Relaxed crystal structures

BaAg2SiS4 (I222), relaxed in r2SCAN+rVV10:
{"group": "I222", "cell": {"a": 6.696, "b": 6.83, "c": 7.924}, "sites": [["Ag", "4i", 0, 0, 0.2893], ["Ba", "2b", 0.5, 0, 0], ["Si", "2d", 0, 0.5, 0], ["S", "8k", 0.1836, 0.3154, 0.1511]]}

BaAg2SiSe4 (I222), relaxed in r2SCAN+rVV10:
{"group": "I222", "cell": {"a": 7.001, "b": 7.211, "c": 8.168}, "sites": [["Ag", "4i", 0, 0, 0.3117], ["Ba", "2b", 0.5, 0, 0], ["Si", "2d", 0, 0.5, 0], ["Se", "8k", 0.187, 0.3116, 0.1565]]}

ZnSiP2 (I-42d), relaxed in r2SCAN+rVV10:
{"group": "I-42d", "cell": {"a": 5.362, "c": 10.443}, "sites": [["Zn", "4a", 0, 0, 0], ["Si", "4b", 0, 0, 0.5], ["P", "8d", 0.2663, 0.25, 0.125]]}

Cu2SiS3 (Cc), relaxed in r2SCAN+rVV10:
{"group": "Cc", "cell": {"a": 6.283, "b": 11.063, "c": 6.264, "beta": 108.32}, "sites": [["Si", "4a", 0, 0.085, 0], ["Cu", "4a", -0.021, 0.4124, -0.0201], ["Cu", "4a", -0.0217, 0.7554, -0.0222], ["S", "4a", 0.3511, 0.0842, 0.0969], ["S", "4a", 0.3647, 0.4242, 0.1243], ["S", "4a", 0.3602, 0.7392, 0.0978]]}

Tl2Cu2SiS4 (Ibam), relaxed in r2SCAN+rVV10:
{"group": "Ibam", "cell": {"a": 5.286, "b": 10.793, "c": 13.04}, "sites": [["Tl", "8j", 0.2377, 0.3761, 0], ["Cu", "8g", 0, 0.2773, 0.25], ["Si", "4a", 0, 0, 0.25], ["S", "16k", 0.2172, 0.1159, 0.1508]]}

Li2Tl2SiSe4 (Ibam), relaxed in r2SCAN+rVV10:
{"group": "Ibam", "cell": {"a": 5.942, "b": 11.206, "c": 13.432}, "sites": [["Tl", "8j", 0.2517, 0.3836, 0], ["Li", "8g", 0, 0.2788, 0.25], ["Si", "4a", 0, 0, 0.25], ["Se", "16k", 0.2064, 0.117, 0.1454]]}

Li2In2SiSe4 (Ibam), relaxed in r2SCAN+rVV10:
{"group": "Ibam", "cell": {"a": 5.994, "b": 11.171, "c": 13.326}, "sites": [["In", "8j", 0.2646, 0.3886, 0], ["Li", "8g", 0, 0.2813, 0.25], ["Si", "4a", 0, 0, 0.25], ["Se", "16k", 0.2032, 0.1168, 0.1438]]}

Li2Tl2SiTe4 (Ibam), relaxed in r2SCAN+rVV10:
{"group": "Ibam", "cell": {"a": 6.273, "b": 12.113, "c": 14.397}, "sites": [["Tl", "8j", 0.2638, 0.384, 0], ["Li", "8g", 0, 0.2716, 0.25], ["Si", "4a", 0, 0, 0.25], ["Te", "16k", 0.2167, 0.1168, 0.1402]]}

Tl2Ag2SiS4 (Ibam), relaxed in r2SCAN+rVV10:
{"group": "Ibam", "cell": {"a": 5.75, "b": 11.361, "c": 12.733}, "sites": [["Tl", "8j", 0.2398, 0.3799, 0], ["Ag", "8g", 0, 0.2943, 0.25], ["Si", "4a", 0, 0, 0.25], ["S", "16k", 0.1962, 0.1055, 0.1435]]}

Na2Tl2SiTe4 (Ibam), relaxed in r2SCAN+rVV10:
{"group": "Ibam", "cell": {"a": 7.627, "b": 11.557, "c": 14.695}, "sites": [["Tl", "8j", 0.3264, 0.377, 0], ["Na", "8g", 0, 0.3137, 0.25], ["Si", "4a", 0, 0, 0.25], ["Te", "16k", 0.1844, 0.1149, 0.1393]]}

Tl2Ag2SiSe4 (Ibam), relaxed in r2SCAN:
{"group": "Ibam", "cell": {"a": 5.897, "b": 12.025, "c": 13.48}, "sites": [["Tl", "8j", 0.2464, 0.3822, 0], ["Ag", "8g", 0, 0.2839, 0.25], ["Si", "4a", 0, 0, 0.25], ["Se", "16k", 0.2038, 0.1067, 0.1417]]}

Tl2Ag2SiS4 (Ibam), relaxed in r2SCAN:
{"group": "Ibam", "cell": {"a": 5.841, "b": 11.413, "c": 12.899}, "sites": [["Tl", "8j", 0.2459, 0.3835, 0], ["Ag", "8g", 0, 0.2964, 0.25], ["Si", "4a", 0, 0, 0.25], ["S", "16k", 0.1937, 0.1061, 0.1456]]}

Tl2Au2SiS4 (Ibam), relaxed in r2SCAN:
{"group": "Ibam", "cell": {"a": 6.151, "b": 11.659, "c": 12.386}, "sites": [["Tl", "8j", 0.2284, 0.3789, 0], ["Au", "8g", 0, 0.3708, 0.25], ["Si", "4a", 0, 0, 0.25], ["S", "16k", 0.189, 0.106, 0.1444]]}

Na2Tl2SiSe4 (C2/c), relaxed in r2SCAN+rVV10:
{"group": "C2/c", "cell": {"a": 13.863, "b": 10.836, "c": 7.059, "beta": 112.04}, "sites": [["Na", "4e", 0, 0.0206, 0.25], ["Na", "4e", 0, 0.3777, 0.25], ["Tl", "8f", 0.2242, 0.1512, 0.2156], ["Si", "4e", 0, 0.7032, 0.25], ["Se", "8f", 0.0871, 0.1791, 0.5952], ["Se", "8f", 0.1257, 0.4073, -0.007]]}

Na2Tl2SiTe4 (C2/c), relaxed in r2SCAN+rVV10:
{"group": "C2/c", "cell": {"a": 14.257, "b": 11.418, "c": 7.644, "beta": 110.1}, "sites": [["Na", "4e", 0, 0.0178, 0.25], ["Na", "4e", 0, 0.3727, 0.25], ["Tl", "8f", 0.2111, 0.1587, 0.2064], ["Si", "4e", 0, 0.6986, 0.25], ["Te", "8f", 0.0953, 0.179, 0.5888], ["Te", "8f", 0.1331, 0.4139, -0.0037]]}

K2Tl2SiTe4 (C2/c), relaxed in r2SCAN:
{"group": "C2/c", "cell": {"a": 14.262, "b": 13.04, "c": 8.401, "beta": 111.66}, "sites": [["K", "4e", 0, 0.02, 0.25], ["K", "4e", 0, 0.383, 0.25], ["Tl", "8f", 0.2101, 0.189, 0.2024], ["Si", "4e", 0, 0.7052, 0.25], ["Te", "8f", 0.0865, 0.1888, 0.5912], ["Te", "8f", 0.1376, 0.3979, -0.0314]]}

K2Tl2SiTe4 (C2/c), relaxed in r2SCAN+rVV10:
{"group": "C2/c", "cell": {"a": 13.972, "b": 12.66, "c": 8.293, "beta": 111.67}, "sites": [["K", "4e", 0, 0.0188, 0.25], ["K", "4e", 0, 0.3806, 0.25], ["Tl", "8f", 0.2055, 0.1824, 0.2002], ["Si", "4e", 0, 0.7005, 0.25], ["Te", "8f", 0.0904, 0.1905, 0.592], ["Te", "8f", 0.1413, 0.4027, -0.0238]]}

K2Tl2SiTe4 (Cc), relaxed in r2SCAN+rVV10:
{"group": "Cc", "cell": {"a": 12.67, "b": 12.329, "c": 8.557, "beta": 107.06}, "sites": [["K", "4a", 0, 0.0225, 0], ["K", "4a", 0.2072, 0.369, 0.0903], ["Tl", "4a", 0.3076, 0.1295, 0.9479], ["Tl", "4a", 0.4224, 0.1939, 0.5344], ["Si", "4a", 0.117, 0.2978, 0.5256], ["Te", "4a", 0.1643, 0.1524, 0.3473], ["Te", "4a", 0.2973, 0.3632, 0.7176], ["Te", "4a", 0.5182, 0.0455, 0.8542], ["Te", "4a", 0.5058, 0.2769, 0.2023]]}

Na2Tl2SiSe4 (P21212), relaxed in r2SCAN+rVV10:
{"group": "P2_12_12", "cell": {"a": 8.631, "b": 7.888, "c": 7.553}, "sites": [["Si", "2a", 0, 0, 0.7226], ["Se", "4c", 0.0862, 0.2191, 0.8969], ["Se", "4c", 0.2036, 0.9086, 0.5565], ["Na", "4c", 0.291, 0.0992, 0.2134], ["Tl", "4c", 0.0861, 0.6818, 0.2708]]}

Na2Tl2SiSe4 (P21), relaxed in r2SCAN+rVV10:
{"group": "P2_1", "cell": {"a": 7.934, "b": 8.692, "c": 7.292, "beta": 79.33}, "sites": [["Si", "2a", 0.7955, 0, 0.752], ["Se", "2a", 0.8372, 0.1884, 0.9554], ["Se", "2a", 0.6853, 0.7774, 0.8853], ["Se", "2a", 1.0581, 0.9409, 0.5734], ["Se", "2a", 0.6109, 0.0854, 0.5657], ["Na", "2a", -0.0104, 0.1293, 0.275], ["Tl", "2a", 0.4146, 0.9049, 0.2193], ["Tl", "2a", 0.8121, 0.7561, 0.3058], ["Na", "2a", 0.6163, 0.3317, 0.2823]]}
